Relaxed structures: amorphous Sn49Zn44In7 oxide

A learned potential made each cell by melting and quenching, and DFT then relaxed it at 0 K.

A cell of the glass, with its volume free (In2O61Sn20Zn18), relaxed in r2SCAN+rVV10:
101
Lattice="10.6977 0 0 0 10.6977 0 0 0 10.6977" pbc="T T T"
O 7.144 1.436 0.003
Zn 8.116 4.119 0.025
O 2.055 3.066 0.107
O 9.882 7.715 0.165
O 6.659 8.828 0.179
O 9.498 2.705 0.279
O 0.198 5.025 0.465
O 0.527 0.687 0.561
Zn 4.591 4.658 0.596
O 2.767 5.845 0.697
O 8.072 5.966 0.836
Sn 0.363 9.305 0.753
O 5.275 6.519 1.191
Sn 9.1 0.999 1.308
Sn 2.274 1.307 1.335
O 6.665 3.952 1.417
Sn 5.864 2.04 1.523
Sn 1.798 4.389 1.75
Sn 3.447 7.472 1.797
In 9.819 6.206 1.886
O 1.447 7.993 1.948
O 4.169 1.122 2.029
Zn 6.484 9.333 2.027
O 7.29 0.392 2.251
O 9.928 9.945 2.314
Sn 6.838 5.787 2.438
O 1.28 2.63 2.543
O 3.673 4.172 2.559
O 4.594 8.885 2.747
O 1.951 10.551 2.757
O 7.119 7.79 3.119
O 9.357 1.837 3.198
O 0.719 5.353 3.166
O 8.516 4.994 3.387
Zn 3.838 10.558 3.436
O 6.139 2.471 3.504
O 3.113 6.695 3.722
O 9.924 7.363 3.661
Zn 7.972 3.201 3.761
O 5.575 5.773 4.01
Sn 0.355 10.428 4.034
Sn 1.195 7.19 4.059
Zn 8.154 0.592 4.275
Zn 0.544 2.806 4.33
Zn 5.436 7.723 4.28
Zn 8.473 8.439 4.356
Sn 3.884 4.704 4.502
Zn 9.752 5.384 4.914
O 1.454 8.962 4.996
O 9.376 9.987 4.996
O 6.473 10.553 5.028
O 3.841 0.873 5.129
O 2.261 3.586 5.199
O 0.878 1.128 5.301
Sn 5.713 1.723 5.356
O 7.751 2.325 5.593
O 5.105 3.573 5.731
O 4.607 8.65 5.766
Zn 3.027 9.787 5.791
O 10.388 3.703 5.912
O 0.6 6.422 5.851
O 7.371 8.173 6.041
O 8.333 5.176 6.27
O 3.447 5.511 6.412
In 2.342 1.869 6.61
Zn 1.495 4.794 6.641
Sn 6.136 9.608 6.828
Zn 4.069 7.227 7.009
Sn 8.747 3.353 7.09
O 5.828 6.15 7.088
Sn 7.732 6.688 7.276
Zn 0.634 7.7 7.333
O 5.662 0.873 7.374
O 2.657 10.606 7.461
Sn 5.01 4.397 7.607
O 3.536 3.071 7.925
O 9.52 7.566 8.125
O 2.413 7.689 8.113
O 8.968 1.642 8.162
O 6.763 3.356 8.171
O 7.489 9.943 8.348
O 0.918 2.066 8.418
O 4.916 8.737 8.392
O 1.124 5.106 8.614
Sn 7.094 1.323 8.749
O 9.255 4.416 8.938
Zn 10.656 0.526 9.083
Sn 2.946 9.504 9.088
O 7.274 7.008 9.189
O 4.545 5.642 9.338
Zn 2.581 6.091 9.422
Zn 3.492 2.139 9.534
Zn 10.214 6.172 9.463
O 0.94 9.423 9.491
Sn 0.294 3.457 9.728
Sn 8.347 8.675 9.753
Sn 5.451 7.452 9.983
O 3.155 0.414 10.296
O 9.269 10.32 10.385
O 3.65 8.268 10.616
O 4.819 2.88 10.682

A cell of the glass, with its volume free (In4O61Sn19Zn17), relaxed in r2SCAN+rVV10:
101
Lattice="10.8154 0 0 0 10.8154 0 0 0 10.8154" pbc="T T T"
Sn 9.964 3.711 0.114
O 1.768 9.765 0.105
O 4.835 10.009 0.06
O 1.108 4.53 0.161
In 6.165 3.801 0.451
O 10.213 7.704 0.654
O 7.438 8.324 0.703
Zn 7.929 1.238 0.838
O 2.558 1.956 0.806
O 7.084 5.695 0.853
O 10.151 10.493 0.922
O 4.908 7.525 1.057
Zn 3.224 6.683 1.265
Sn 8.668 6.694 1.519
O 10.804 2.597 1.636
O 9.525 4.927 1.706
Sn 0.627 8.958 1.743
Sn 1.776 3.517 1.824
Sn 5.629 9.355 1.768
O 6.536 0.337 2.017
Zn 2.97 0.705 2.219
O 5.698 3.039 2.312
O 3.179 4.976 2.341
O 1.668 7.314 2.304
Zn 10.212 0.947 2.435
O 8.501 2.075 2.455
O 3.908 9.959 2.759
O 1.317 10.574 2.79
Zn 9.634 3.796 3.223
O 2.669 2.37 3.432
Sn 6.839 1.738 3.492
O 0.786 4.353 3.514
O 8.475 6.906 3.47
O 5.966 8.757 3.627
O 10.396 8.912 3.583
In 4.356 3.66 3.781
Sn 1.926 5.993 3.862
O 3.611 7.066 4.241
O 10.496 1.157 4.329
Zn 6.866 7.457 4.624
Sn 4.18 9.07 4.579
O 8.545 3.401 4.723
O 6.071 5.627 4.69
Sn 0.73 10.244 4.729
Zn 1.201 2.547 4.802
O 7.502 0.587 4.965
O 5.904 2.862 4.985
Sn 9.626 7.593 4.98
O 3.129 4.687 5.183
O 0.654 6.721 5.267
O 2.275 9.045 5.361
Zn 9.046 1.695 5.497
O 4.445 10.721 5.714
Sn 7.247 4.396 5.835
Sn 4.427 6.129 5.895
O 8.099 8.533 5.866
O 1.482 0.794 6.013
O 8.728 5.996 6.058
O 5.228 7.946 6.084
O 10.635 9.1 6.244
Zn 6.174 0.562 6.358
O 0.617 3.435 6.434
Zn 2.35 3.918 6.942
Sn 1.385 7.811 6.934
O 3.692 2.281 7.026
Sn 3.022 0.344 7.138
O 5.541 4.855 7.081
O 2.895 6.452 7.222
O 9.353 1.161 7.298
In 8.904 9.915 7.331
Zn 6.299 8.287 7.624
Zn 0.265 2.052 7.663
O 8.158 4.071 7.679
O 6.446 1.941 7.821
O 6.863 10.092 7.78
Sn 9.033 5.888 8.055
O 0.059 6.841 8.138
O 2.155 9.243 8.087
Sn 4.994 3.298 8.218
O 4.171 10.595 8.607
Zn 8.287 2.241 8.662
O 3.097 4.075 8.742
O 1.745 1.128 8.764
O 7.545 7.134 8.758
O 4.871 7.779 9.032
Zn 3.512 5.956 9.104
O 10.056 9.687 9.092
In 5.923 0.415 9.447
O 10.337 2.108 9.659
Sn 3.375 9.043 9.748
Zn 2.813 2.482 9.851
O 5.253 5.137 9.878
O 9.623 5.396 9.88
Sn 0.394 0.227 10.006
O 5.012 2.373 10.044
O 7.863 0.288 10.072
Zn 0.572 6.427 10.163
O 2.471 7.151 10.259
Sn 6.176 6.923 10.355
Zn 8.761 9.386 10.545
O 8.008 3.026 10.573

A cell of the glass, with its volume free (In2O61Sn20Zn18), relaxed in r2SCAN+rVV10:
101
Lattice="10.7009 0 0 0 10.7009 0 0 0 10.7009" pbc="T T T"
O 2.776 3.635 0.089
O 10.076 7.718 0.077
O 5.345 1.124 0.29
Zn 6.421 4.585 0.362
O 2.585 0.751 0.476
Zn 9.023 5.942 0.477
O 0.043 2.121 0.792
Sn 8.738 9.305 0.852
Zn 3.575 5.382 1.13
Zn 5.863 7.527 1.052
Sn 3.896 2.145 1.278
O 7.629 3.006 1.287
Sn 0.95 3.842 1.358
O 1.893 8.735 1.434
O 4.953 3.949 1.481
Zn 1.061 10.66 1.458
O 8.075 0.367 1.644
O 5.141 9.416 1.574
O 1.704 5.695 1.678
O 7.579 7.927 1.773
O 4.306 6.925 2.043
Sn 0.555 7.329 1.979
Sn 9.271 1.939 2.225
O 9.675 6.148 2.338
Zn 6.227 0.135 2.361
O 6.997 5.377 2.394
O 9.954 8.895 2.438
O 2.405 2.857 2.514
Sn 3.521 8.838 2.61
O 5.213 1.806 2.896
Sn 6.449 3.498 2.943
O 0.025 0.599 3.028
O 10.324 3.53 2.959
O 3.017 10.656 3.292
Sn 8.073 6.72 3.479
O 7.97 2.373 3.858
Zn 4.855 6.264 3.896
O 1.08 7.853 3.954
Zn 3.311 3.694 4.106
Zn 1.505 1.317 4.163
O 2.99 5.545 4.22
O 5.265 4.318 4.318
Sn 10.313 9.476 4.305
O 6.326 10.417 4.285
Zn 4.41 0.884 4.507
O 6.417 7.267 4.486
O 3.821 8.204 4.518
O 8.469 5.315 5.028
O 9.172 7.87 4.956
O 3.024 2.126 5.131
In 9.801 3.714 5.054
O 9.142 0.033 5.27
Sn 7.459 1.006 5.386
Sn 1.917 6.646 5.351
O 1.015 10.294 5.452
Zn 2.689 9.51 5.618
O 0.448 2.329 5.681
In 5.701 8.811 5.663
O 5.759 2.039 5.925
O 0.351 5.572 5.958
Zn 5.315 4 6.217
O 4.254 10.407 6.189
O 8.563 2.38 6.457
Sn 9.191 6.523 6.538
Zn 2.066 2.894 6.635
Zn 10.504 0.672 6.697
O 2.276 7.918 6.825
O 3.563 4.397 6.909
O 6.775 10.389 6.975
O 4.967 7.363 7.245
O 6.68 4.784 7.355
Sn 5.197 0.934 7.562
O 7.706 7.47 7.566
O 9.348 4.808 7.791
O 9.745 9.779 7.801
Sn 7.913 3.349 8.043
O 10.534 7.121 8.098
Zn 7.917 9.382 8.152
O 3.563 1.989 8.324
O 1.392 3.637 8.35
O 0.937 0.851 8.392
Sn 3.442 7.752 8.524
O 6.325 2.198 8.646
Sn 6.255 6.388 8.555
Sn 0.418 5.292 8.727
O 4.37 10.144 8.804
Sn 3.35 4.124 8.874
O 2.398 6.077 9.115
Sn 2.638 0.407 9.242
Sn 0.075 8.842 9.171
O 2.064 9.071 9.284
O 8.739 2.347 9.525
O 5.005 5.005 9.581
Zn 10.385 1.484 9.69
O 5.106 7.696 9.851
O 7.433 9.601 10.029
O 7.486 5.806 10.079
Zn 5.494 9.865 10.38
Zn 7.121 1.72 10.487
O 10.539 4.826 10.574
O 10.354 10.287 10.624

A cell of the glass, with its volume free (In4O61Sn19Zn17), relaxed in r2SCAN+rVV10:
101
Lattice="10.6742 0 0 0 10.6742 0 0 0 10.6742" pbc="T T T"
O 4.125 9.437 0.086
O 6.77 9.741 0.212
O 7.58 4.868 0.374
O 8.731 7.731 0.694
O 9.84 10.308 0.732
Sn 3.925 5.123 0.793
O 8.598 2.236 1.001
Zn 2.647 8.568 1.18
O 1.988 10.543 1.206
Zn 5.258 10.662 1.229
In 6.684 2.945 1.264
O 10.26 4.959 1.331
O 0.841 7.86 1.314
O 0.538 2.127 1.473
Sn 8.54 6.021 1.735
O 3.561 6.873 1.692
In 8.071 9.401 1.735
Sn 2.566 1.812 1.839
O 2.68 3.828 1.848
O 5.299 4.29 2.109
O 4.445 1.354 2.29
Zn 1.074 4.616 2.515
Zn 0.181 0.276 2.552
Zn 9.466 3.142 2.57
O 6.586 6.741 2.796
O 5.706 9.348 2.777
O 8.078 4.557 3.109
Sn 4.69 7.67 3.071
O 7.002 1.982 3.22
O 9.521 7.021 3.304
Sn 0.867 7.6 3.331
O 2.88 8.734 3.372
O 1.991 5.978 3.571
O 1.795 1.126 3.691
O 8.338 9.852 3.696
O 9.841 1.618 3.811
Sn 6.12 4.979 3.797
O 0.447 9.492 3.936
Zn 5.217 1.541 4.044
O 10.629 4.314 4.212
Zn 6.649 9.259 4.493
O 4.637 6.326 4.588
Sn 8.136 1.147 4.718
Zn 0.644 2.435 4.866
Sn 2.323 10.146 4.851
O 5.268 3.465 5.011
In 9.124 5.714 4.964
Zn 9.593 8.947 5.087
O 6.347 0.396 5.289
O 2.168 3.547 5.422
O 0.569 7.157 5.415
O 3.755 0.831 5.461
O 7.14 5.348 5.521
Sn 1.477 5.365 5.468
O 3.522 8.873 5.991
Zn 3.668 2.665 6.127
O 8.178 2.751 6.09
O 6.144 8.371 6.074
O 8.968 10.533 6.149
O 8.855 7.556 6.225
Sn 4.656 7.089 6.493
Sn 6.464 3.793 6.648
O 1.218 9.946 6.639
O 10.258 4.971 6.801
In 5.005 10.384 6.818
O 0.178 2.038 6.88
O 2.712 6.272 6.879
Zn 7.717 8.575 7.441
O 5.631 2.192 7.506
Sn 10.315 0.115 7.595
O 5.279 5.352 7.583
Zn 10.033 6.871 7.553
Zn 2.271 8.407 7.59
Sn 9.41 3.299 7.67
O 3.179 3.24 7.994
O 7.695 4.24 8.248
O 4.227 7.981 8.275
O 6.406 9.876 8.308
O 3.772 0.452 8.42
Zn 1.493 2.568 8.394
Zn 3.322 5.187 8.4
O 9.525 9.235 8.625
O 8.918 1.388 8.793
O 7.128 7.304 8.845
O 0.82 0.828 9.221
Sn 4.556 2.256 9.203
O 10.504 6.686 9.336
Zn 7.288 0.49 9.442
O 10.613 3.414 9.367
Sn 6.565 5.477 9.44
O 1.605 8.865 9.43
Sn 5.608 8.441 9.686
Sn 2.557 10.576 9.916
O 5.08 4.053 10.043
O 2.471 5.307 10.094
Zn 0.528 5.154 10.293
Sn 10.41 8.442 10.328
O 5.98 1.547 10.476
O 3.018 1.867 10.475
O 5.272 6.582 10.532
Sn 10.08 1.645 10.551

A cell of the glass, with its volume free (In2O61Sn20Zn18), relaxed in r2SCAN+rVV10:
101
Lattice="10.8115 0 0 0 10.8115 0 0 0 10.8115" pbc="T T T"
Sn 6.161 7.152 0.132
Sn 9.754 3.082 0.154
O 5.682 3.545 0.19
O 2.427 8.513 0.161
O 1.948 5.679 0.322
O 7.313 0.748 0.379
O 8.026 7.797 0.463
O 4.37 6.407 0.722
O 10.088 1.248 0.777
Sn 3.772 9.89 0.817
O 5.615 9.056 0.953
O 10.427 4.586 1.169
O 10.666 7.449 1.155
O 4.61 0.884 1.478
O 8.281 3.044 1.654
O 2.787 3.443 1.698
Zn 6.664 4.085 1.78
O 6.617 6.035 1.846
O 0.833 10.162 1.801
Sn 8.362 1.119 2.201
In 1.487 8.138 2.204
Sn 9.12 8.06 2.181
O 8.329 9.871 2.167
In 3.562 5.389 2.377
Zn 6.281 9.953 2.556
O 3.352 8.897 2.664
Sn 4.048 2.214 2.889
Zn 0.073 4.872 2.921
O 5.032 3.938 2.994
Zn 0.679 0.675 3.183
O 1.679 6.008 3.223
O 6.667 0.885 3.311
O 10.656 8.545 3.528
O 9.759 1.339 3.627
O 2.299 1.627 3.737
O 8.449 6.968 3.683
Sn 6.418 6.518 3.773
O 6.066 8.578 3.951
O 4.391 6.5 4.062
O 7.136 4.753 4.409
O 10.024 4.425 4.514
Sn 4.033 8.473 4.587
O 4.13 10.434 4.764
O 4.595 2.153 4.967
Zn 9.337 2.643 4.952
Zn 1.46 6.037 5.137
Zn 6.208 0.856 5.214
O 2.086 8.094 5.324
Sn 8.713 5.669 5.428
Sn 0.08 8.994 5.397
O 0.959 0.088 5.522
Zn 5.926 3.648 5.474
Zn 7.256 8.898 5.538
Sn 2.923 0.952 5.578
O 7.491 2.311 5.795
O 10.455 6.825 5.793
O 7.085 6.95 5.891
O 9.022 9.49 5.982
O 6.372 10.312 6.558
O 4.58 8.064 6.66
O 10.129 2.651 6.838
O 1.483 5.1 6.827
O 5.068 4.617 6.955
Zn 10.789 0.858 7.129
O 8.302 4.641 7.1
O 2.584 2.204 7.151
Zn 5.708 6.439 7.231
Zn 2.546 8.677 7.215
Zn 3.2 4.255 7.257
O 0.367 8.934 7.402
O 3.402 10.415 7.424
Sn 8.165 2.497 7.703
Sn 0.204 6.869 7.765
O 8.988 0.633 8.019
Zn 0.363 3.804 7.951
Sn 8.988 9.43 8.093
Sn 5.336 9.519 8.065
O 9.104 7.409 8.166
O 2.033 7.306 8.433
O 6.309 2.338 8.553
O 0.9 0.434 8.782
Zn 8.406 5.612 8.8
Sn 2.823 0.932 8.851
O 7.142 9.24 8.933
O 10.512 5.416 9.023
Zn 5.545 4.219 9.064
O 3.541 4.954 9.174
O 6.552 5.954 9.286
O 8.667 3.503 9.422
O 4.786 7.949 9.358
O 4.736 10.788 9.634
O 3.764 2.432 9.712
O 0.831 3.066 9.818
Sn 3.157 6.867 9.989
O 9.743 9.57 10.017
Sn 5.713 1.659 10.418
Sn 2.54 3.798 10.568
Sn 0.44 10.638 10.706
O 2.407 0.378 10.804
Zn 0.047 6.031 10.79
Zn 7.825 9.742 10.756

A cell of the glass, with its volume free (In2O61Sn20Zn18), relaxed in r2SCAN+rVV10:
101
Lattice="10.7881 0 0 0 10.7881 0 0 0 10.7881" pbc="T T T"
O 4.263 5.365 0.056
O 0.773 10.232 0.084
O 8.086 9.557 0.164
O 5.738 7.841 0.499
Sn 7.713 7.556 0.552
Zn 9.794 10.308 0.606
O 5.782 0.68 0.792
O 7.12 5.57 0.836
O 0.092 2.089 0.94
O 8.084 2.595 0.868
Zn 5.01 9.595 0.852
O 1.818 7.685 1.026
O 1.671 4.811 1.174
Sn 0.254 6.333 1.227
O 9.835 4.643 1.312
In 3.996 1.617 1.634
Zn 5.348 5.345 1.741
O 9.389 7.542 1.673
O 4.587 3.545 2.052
Zn 8.059 4.307 2.063
O 3.491 10.244 2.096
Zn 0.785 3.325 2.344
O 8.982 10.617 2.341
Zn 9.431 1.666 2.444
Zn 7.072 0.491 2.566
Sn 2.159 8.705 2.678
O 6.113 9.603 2.81
O 2.39 2.151 3.013
Zn 9.91 9.013 3.028
O 4.016 5.878 3.094
O 0.718 7.18 3.234
O 5.266 1.326 3.417
O 0.848 10.026 3.364
Sn 3.292 4.008 3.518
O 6.836 4.524 3.501
O 7.901 1.954 3.773
O 10.625 2.201 3.87
O 1.412 4.512 3.878
O 6.607 7.071 3.912
O 3.669 8.44 3.991
Sn 4.561 10.3 3.978
Zn 7.149 8.89 4.285
O 9.528 5.127 4.444
Sn 1.268 0.945 4.546
Sn 6.236 2.826 4.525
O 8.97 8.499 4.604
Sn 4.671 6.816 4.689
Sn 0.516 5.951 4.864
O 3.053 0.182 5.091
Zn 9.317 2.976 5.099
O 4.444 3.653 5.061
Sn 7.676 5.684 5.06
O 5.746 9.694 5.512
O 2.926 6.412 5.63
O 10.654 0.005 5.904
O 1.936 2.368 5.929
O 7.575 3.794 5.896
O 5.736 1.709 6.11
O 5.89 6.151 6.139
O 0.416 7.59 6.101
Zn 3.777 1.779 6.17
Sn 9.75 8.95 6.34
O 0.859 5.222 6.866
O 8.514 6.455 6.854
O 10.074 2.829 6.971
O 7.699 9.036 7.05
Sn 6.361 0.074 7.058
O 8.129 1.113 7.07
Sn 2.025 6.891 7.291
Sn 1.213 3.292 7.555
Sn 10.054 0.88 7.71
Zn 7.898 3.08 7.659
Sn 6.763 7.22 7.65
O 4.337 0.6 7.85
O 2.028 8.771 7.924
O 5.033 8.201 8.063
O 10.033 9.649 8.235
O 3.088 3.653 8.349
Zn 3.722 9.693 8.343
O 1.029 1.418 8.505
Zn 9.491 6.041 8.718
O 5.866 5.882 8.847
Zn 4.316 2.207 8.95
Zn 8.272 9.379 9.037
O 6.662 10.587 9.022
O 2.643 6.338 9.118
O 8.613 4.29 9.166
O 6.244 2.752 9.255
O 8.062 7.373 9.339
O 0.643 3.978 9.479
O 9.158 1.409 9.604
Sn 4.505 7.098 9.787
Zn 6.698 4.576 9.934
In 1.398 8.538 9.916
O 10.775 6.858 10.002
Sn 2.598 4.409 10.218
O 3.6 8.938 10.206
Sn 7.174 1.27 10.281
Zn 1.4 1.2 10.424
Sn 9.781 3.261 10.5
O 3.07 2.273 10.619
